Relaxed surfaces of Si3N4 (P63/m)

Miller indices refer to the conventional cell with roughly a = 15.7 Å, c = 2.9 Å. A slab's termination, or an adsorbate's site, needn't be the most stable one. Unless it was free, the lattice is the bulk crystal's, which may come from another functional.

A (10-11) slab (128 N and 96 Si atoms), relaxed in r2SCAN:
224
Lattice="15.5234 0 0 7.7617 13.7542 0 0 0 25.6445" pbc="T T F"
N 18.036 5.271 6.806
N 10.376 5.017 6.933
N 3.785 2.699 7.098
N 11.874 2.772 7.107
Si 3.81 4.449 7.234
N 14.687 2.558 7.324
Si 11.866 4.513 7.263
N 6.502 3.017 7.355
N 2.378 0.355 7.845
Si 2.372 1.947 7.752
Si 13.261 1.976 7.751
Si 5.271 2.064 7.754
Si 10.361 2.147 7.758
N 16.062 7.321 7.821
N 8.998 7.894 7.802
N 10.266 0.558 7.903
Si 17.071 5.909 8.007
N 15.59 5.003 8.209
N 7.777 5.394 8.223
Si 7.706 7.071 8.248
N 21.892 12.691 8.228
Si 9.471 4.916 8.32
N 4.941 5.098 8.332
N 12.889 5.437 8.293
Si 14.526 6.296 8.317
N 13.964 12.48 8.309
Si 6.509 4.247 8.481
N 7.74 10.261 8.526
Si 15.394 3.374 8.603
N 15.505 10.083 8.611
Si 7.729 11.954 8.654
N 17.03 2.892 8.845
N 9.483 3.187 8.778
N 10.608 10.082 8.848
N 18.371 10.241 8.822
Si 16.941 10.989 8.85
Si 9.272 9.164 8.877
Si 14.065 10.967 8.853
Si 15.698 8.398 9.074
N 5.251 1.245 9.245
Si 6.375 9.55 9.179
N 13.018 1.282 9.266
N 6.56 7.859 9.322
N 14.166 7.599 9.414
Si 18.092 13.654 9.438
Si 13.112 13.273 9.544
Si 21.072 13.352 9.528
Si 10.15 13.595 9.452
N 17.989 5.964 9.598
N 10.238 5.662 9.742
N 11.516 12.631 9.718
N 19.513 12.684 9.686
Si 4.002 5.176 9.839
Si 11.943 5.255 9.849
N 16.837 12.43 9.792
N 8.759 12.636 9.806
Si 11.364 10.928 10.022
Si 19.265 11.004 10.048
N 11.809 3.541 10.147
N 3.796 3.449 10.183
N 14.611 3.358 10.194
N 6.469 3.714 10.174
N 13.117 10.524 10.213
N 20.842 10.233 10.314
Si 2.241 2.765 10.404
Si 10.164 2.872 10.37
Si 5.228 2.511 10.469
Si 13.146 2.513 10.47
N 16.591 8.292 10.593
N 8.871 8.651 10.585
N 2.372 1.093 10.73
N 10.204 1.166 10.726
Si 17.094 6.634 10.926
Si 7.443 7.73 10.898
Si 14.131 6.983 11.013
N 15.527 5.894 11.111
N 7.762 6.064 11.141
N 13.861 13.048 11.15
N 21.884 13.267 11.107
N 4.911 5.806 11.177
N 12.68 6.073 11.182
Si 9.403 5.506 11.254
Si 7.92 12.578 11.318
Si 6.452 4.958 11.372
Si 16.869 11.837 11.44
Si 15.362 4.228 11.486
Si 13.908 11.336 11.54
N 9.423 3.784 11.639
N 15.539 10.747 11.614
N 7.718 10.909 11.624
N 18.416 11.006 11.614
N 16.939 3.571 11.684
N 10.623 10.721 11.651
Si 9.137 9.853 11.798
Si 15.823 9.077 11.942
Si 6.174 10.189 11.868
N 5.326 1.879 12.082
N 13.108 1.922 12.083
N 14.326 8.202 12.219
N 6.595 8.516 12.193
Si 10.328 0.554 12.345
Si 5.37 0.175 12.439
Si 13.307 0.251 12.428
Si 2.39 0.524 12.352
N 17.996 6.578 12.449
N 10.205 6.273 12.589
N 16.855 13.086 12.641
N 8.735 13.34 12.63
N 11.511 13.293 12.598
N 19.508 13.352 12.594
Si 4.011 5.783 12.676
Si 11.904 5.834 12.725
Si 11.381 11.605 12.92
N 11.774 4.146 13.046
N 14.55 4.1 13.015
N 6.43 4.354 13.004
Si 19.274 11.657 12.968
N 3.777 4.087 13.05
N 13.08 11.166 13.055
Si 2.217 3.434 13.216
Si 10.153 3.51 13.206
N 20.812 10.861 13.196
Si 5.195 3.131 13.3
Si 13.134 3.161 13.292
N 8.959 9.238 13.426
N 16.69 8.923 13.451
N 2.416 1.763 13.562
N 10.197 1.806 13.563
Si 7.462 8.362 13.703
Si 17.111 7.251 13.777
Si 14.148 7.586 13.846
N 14.108 0.114 13.961
N 4.869 6.434 14.03
N 15.567 6.53 14.021
N 7.746 6.693 14.03
N 12.662 6.718 13.993
N 13.862 13.656 14.006
Si 9.377 6.104 14.105
Si 6.416 5.602 14.204
Si 7.923 13.211 14.159
Si 15.365 4.862 14.326
Si 16.833 12.481 14.272
Si 13.882 11.933 14.39
N 16.924 4.173 14.537
N 9.424 4.391 14.495
N 10.605 11.367 14.463
N 15.523 11.376 14.503
N 7.758 11.545 14.534
N 18.374 11.633 14.467
Si 9.154 10.456 14.631
Si 15.842 9.71 14.746
Si 6.191 10.805 14.719
N 5.319 2.519 14.918
N 13.151 2.592 14.914
N 14.414 8.789 15.06
N 6.694 9.147 15.052
Si 13.282 0.92 15.241
Si 2.378 1.172 15.174
Si 10.296 1.174 15.175
Si 5.36 0.813 15.274
N 17.967 7.206 15.33
N 10.168 6.915 15.431
N 3.714 0.144 15.497
N 11.727 0.236 15.461
N 0.912 0.327 15.45
N 16.816 13.725 15.471
Si 4.02 6.436 15.596
Si 11.921 6.512 15.623
N 14.526 4.803 15.839
Si 11.342 12.185 15.795
Si 19.283 12.263 15.805
N 11.769 4.808 15.927
N 6.448 5.01 15.853
N 13.047 11.777 15.903
N 3.772 4.756 15.958
N 20.819 11.476 16.046
Si 17.737 4.088 16.116
Si 10.173 4.167 16.101
Si 5.193 3.785 16.207
Si 13.135 3.845 16.192
N 9.119 9.84 16.231
N 16.725 9.58 16.323
N 2.506 2.403 16.378
N 10.272 2.44 16.4
Si 16.91 7.889 16.466
Si 7.588 9.041 16.57
N 14.017 0.793 16.8
Si 6.345 6.45 16.795
Si 9.22 6.473 16.791
N 4.914 7.198 16.823
N 12.677 7.357 16.796
Si 14.013 8.275 16.768
N 6.041 0.498 16.866
Si 15.652 0.311 17.042
Si 15.556 5.485 16.99
N 7.78 7.356 17.034
N 15.545 7.178 17.119
Si 16.776 13.193 17.164
N 9.321 4.959 17.336
Si 8.759 11.144 17.328
N 18.344 12.341 17.312
Si 13.814 12.524 17.325
N 16.916 4.749 17.416
Si 15.58 10.368 17.396
N 10.396 12.003 17.352
N 15.508 12.045 17.421
N 7.695 12.436 17.435
Si 21.738 11.53 17.638
N 5.258 3.127 17.742
N 13.146 3.33 17.799
N 14.287 9.546 17.843
N 7.223 10.118 17.823
Si 5.163 1.538 17.887
Si 10.253 1.621 17.891
Si 2.262 1.709 17.893
Si 13.152 1.738 17.893
N 9.021 0.668 18.29
N 0.837 1.127 18.321
Si 11.419 12.926 18.382
Si 19.475 12.99 18.41
N 3.649 0.913 18.537
N 11.738 0.987 18.546
N 12.909 12.423 18.712
N 20.773 12.168 18.838

A (21-31) slab (160 N and 120 Si atoms), relaxed in r2SCAN:
280
Lattice="15.7931 0 0 6.5593 15.223 0 0 0 28.3938" pbc="T T F"
N 9.696 5.894 6.942
Si 11.178 5.58 7.605
N 11.226 3.892 7.911
N 17.277 6.744 7.872
N 14.471 11.699 7.949
N 20.947 14.566 7.927
N 15.078 8.79 8.03
Si 15.843 12.558 8.142
N 12.165 1.398 8.172
Si 8.827 5.917 8.31
Si 9.765 3.289 8.51
N 11.939 6.814 8.489
Si 13.587 7.864 8.513
Si 10.66 0.333 8.587
N 13.945 3.863 8.62
N 17.279 11.877 8.564
N 15.754 14.333 8.606
Si 2.674 6.113 8.728
Si 16.089 7.553 8.705
Si 13.188 0.118 8.77
Si 12.56 2.984 8.752
Si 14.503 10.246 8.762
Si 6.368 14.021 8.824
N 14.622 6.587 8.881
N 18.345 14.384 8.96
N 9.654 1.748 9.106
N 2.627 4.424 9.052
N 8.588 4.385 9.076
N 12.933 9.345 9.124
N 6.363 12.326 9.12
N 7.639 9.827 9.286
N 12.417 14.951 9.309
N 3.775 2.005 9.455
N 9.093 7.112 9.453
N 5.218 4.809 9.648
Si 16.981 3.879 9.684
Si 14.331 5.107 9.654
Si 6.278 9.086 9.679
Si 20.693 11.69 9.656
Si 17.882 12.918 9.704
Si 2.156 0.988 9.819
N 3.587 7.072 9.799
N 7.17 15.176 9.802
Si 4.043 3.658 9.928
Si 10.837 6.909 9.907
Si 4.662 0.647 10.044
Si 7.747 11.358 10.005
N 9.12 12.215 9.996
N 6.375 7.443 10.081
N 9.736 14.951 10.112
Si 12.457 13.632 10.236
N 5 10.096 10.269
Si 15.276 14.079 10.279
N 13.662 0.647 10.416
N 1.277 2.385 10.373
N 15.873 4.842 10.43
Si 5.072 6.28 10.393
N 16.707 8.036 10.377
N 19.426 12.483 10.415
N 12.116 3.001 10.491
N 15.107 10.427 10.478
N 10.637 5.317 10.609
N 13.959 12.965 10.578
Si 9.034 4.607 10.818
Si 7.967 7.246 10.775
Si 12.67 9.12 10.79
Si 9.515 1.557 10.852
Si 9.582 13.451 10.947
N 11.24 8.131 11.034
N 16.739 13.384 11.009
Si 15.161 0.125 11.07
N 13.334 5.475 11.071
Si 18.2 7.469 11.053
N 8.364 0.323 11.193
Si 12.5 1.545 11.324
Si 11.981 4.482 11.322
Si 15.579 8.977 11.298
N 10.959 0.777 11.388
N 14.033 8.176 11.417
Si 14.127 11.47 11.418
N 11.284 13.409 11.496
N 9.11 3.076 11.602
N 8.019 5.709 11.628
N 3.853 3.608 11.741
N 12.586 10.609 11.651
N 7.009 11.351 11.674
N 5.091 0.973 11.757
N 17.979 5.886 11.827
N 21.501 13.776 11.752
N 8.518 8.394 11.949
Si 16.43 5.215 12.018
Si 5.566 10.453 11.959
Si 19.955 13.016 11.979
Si 1.113 2.227 12.1
N 4.813 6.315 12.156
Si 13.845 6.675 12.205
Si 17.275 14.455 12.234
N 15.593 1.196 12.334
N 18.837 8.487 12.317
Si 10.205 8.196 12.432
N 8.53 13.725 12.395
Si 3.592 5.12 12.523
Si 7.036 12.867 12.521
N 2.475 1.343 12.607
Si 4.069 2.104 12.556
Si 11.714 14.67 12.615
N 5.859 8.926 12.684
N 20.303 11.52 12.822
Si 8.055 0.152 12.896
N 16.63 3.73 12.869
N 15.356 6.205 12.899
N 16.182 9.363 12.933
N 18.795 13.936 12.886
N 13.007 1.88 12.96
N 11.703 4.337 13.026
Si 4.551 7.825 12.96
N 14.638 11.77 13.06
N 10.096 6.646 13.195
N 13.306 14.303 13.175
Si 8.984 2.897 13.348
Si 8.501 5.929 13.304
Si 7.444 8.585 13.301
Si 12.157 10.396 13.318
Si 8.942 15.023 13.446
N 10.691 9.46 13.523
N 16.142 14.769 13.532
Si 14.506 1.373 13.641
N 12.801 6.859 13.577
Si 17.682 8.792 13.592
N 7.784 1.679 13.713
Si 11.455 5.835 13.83
Si 11.935 2.858 13.884
Si 15.056 10.29 13.889
N 10.393 2.143 13.995
N 13.52 9.519 14.004
Si 13.557 12.792 13.954
N 10.615 14.844 13.954
N 8.6 4.404 14.12
N 4.542 2.331 14.234
N 7.507 7.051 14.16
N 12.069 11.885 14.196
N 6.539 12.721 14.198
N 3.448 4.978 14.274
N 17.449 7.239 14.399
N 7.993 9.761 14.44
Si 20.845 11.813 14.44
N 20.881 15.086 14.389
Si 15.907 6.524 14.51
Si 19.345 14.316 14.505
Si 16.387 3.547 14.563
N 4.265 7.703 14.681
Si 10.16 0.59 14.802
N 15.041 2.524 14.816
Si 13.336 8.009 14.753
Si 9.666 9.582 14.947
N 18.26 9.836 14.861
N 7.917 15.145 14.87
Si 3.065 6.485 15.046
Si 4.605 0.798 15.093
Si 3.548 3.453 15.09
Si 6.451 14.21 15.076
N 1.953 2.736 15.199
N 5.302 10.302 15.218
N 19.764 12.836 15.334
Si 7.498 1.557 15.434
N 16.139 5.046 15.368
N 14.835 7.502 15.434
N 11.66 0.019 15.46
N 12.486 3.177 15.495
N 11.212 5.652 15.525
Si 3.994 9.23 15.497
N 15.606 10.67 15.508
N 14.099 13.085 15.572
N 6.19 0.456 15.709
Si 7.98 7.279 15.838
N 9.574 8.04 15.787
Si 6.894 9.935 15.779
Si 8.457 4.262 15.871
Si 11.572 11.738 15.872
Si 1.844 1.186 15.962
N 10.078 10.881 15.999
N 9.005 0.896 16.076
N 12.249 8.186 16.06
Si 13.997 2.707 16.189
N 7.236 3.068 16.237
Si 17.127 10.151 16.16
Si 10.936 7.155 16.294
N 3.531 0.988 16.444
Si 11.412 4.168 16.376
Si 14.447 11.589 16.415
Si 13.043 14.152 16.434
N 9.863 3.496 16.567
N 6.958 8.409 16.637
N 12.9 10.829 16.642
N 8.196 5.774 16.652
N 11.599 13.254 16.72
N 21.815 13.996 16.743
N 4.03 3.673 16.765
N 2.939 6.306 16.792
N 7.324 11.196 16.898
N 13.809 1.206 16.977
N 16.883 8.606 17.005
Si 20.274 13.136 16.976
Si 12.263 0.405 17.096
Si 15.861 4.9 17.072
Si 15.342 7.837 17.07
N 19.478 9.059 17.201
Si 9.642 1.913 17.34
N 14.508 3.907 17.322
Si 12.681 9.257 17.324
N 0.809 1.251 17.359
Si 9.027 11.154 17.447
N 17.663 11.221 17.385
Si 18.327 7.825 17.542
Si 15.172 0.262 17.603
Si 4.081 2.136 17.619
Si 3.015 4.775 17.576
N 17.205 4.065 17.785
N 20.442 11.64 17.816
N 15.726 6.381 17.903
N 19.295 14.178 17.916
N 11.135 1.346 18.017
Si 6.977 3.103 18
N 11.969 4.54 17.964
N 10.772 6.997 18.021
N 14.18 8.735 17.978
N 14.976 12.122 17.979
Si 19.125 10.526 18.115
N 13.608 14.51 18.125
Si 6.151 10.974 18.158
N 5.674 1.939 18.312
Si 7.387 8.735 18.35
N 8.872 9.654 18.282
N 9.489 12.391 18.398
Si 10.861 13.247 18.389
Si 1.212 2.474 18.487
Si 8.006 5.724 18.465
N 8.462 2.31 18.594
Si 9.892 8.394 18.575
N 11.438 9.43 18.591
Si 5.771 0.296 18.715
Si 13.511 4.276 18.74
N 6.831 4.573 18.746
Si 10.861 5.503 18.71
Si 16.52 11.687 18.69
Si 13.709 12.915 18.738
N 2.955 2.27 18.941
N 8.274 7.377 18.939
N 6.192 9.654 19.085
N 10.97 14.778 19.107
N 14.909 0.037 19.27
N 3.461 4.997 19.318
N 9.422 4.958 19.342
N 18.188 7.635 19.287
N 12.245 12.28 19.274
N 16.056 10.221 19.434
N 13.22 2.796 19.513
Si 15.282 6.399 19.642
Si 14.654 9.264 19.624
Si 12.24 10.584 19.569
Si 19.899 14.359 19.631
Si 11.753 1.829 19.689
Si 9.375 3.269 19.665
N 13.897 5.519 19.774
Si 17.182 9.049 19.807
N 18.647 10.272 19.787
N 17.122 12.728 19.83
Si 14.255 1.518 19.881
N 15.903 2.568 19.905
Si 18.077 6.093 19.884
Si 3.221 3.466 20.084
N 15.677 7.985 20.222
Si 18.558 12.048 20.252
N 12.764 0.592 20.363
N 19.93 12.906 20.445
N 10.565 2.638 20.521
N 16.616 5.49 20.483
N 13.455 10.04 20.467
Si 16.664 3.803 20.789
N 2.353 3.488 21.452
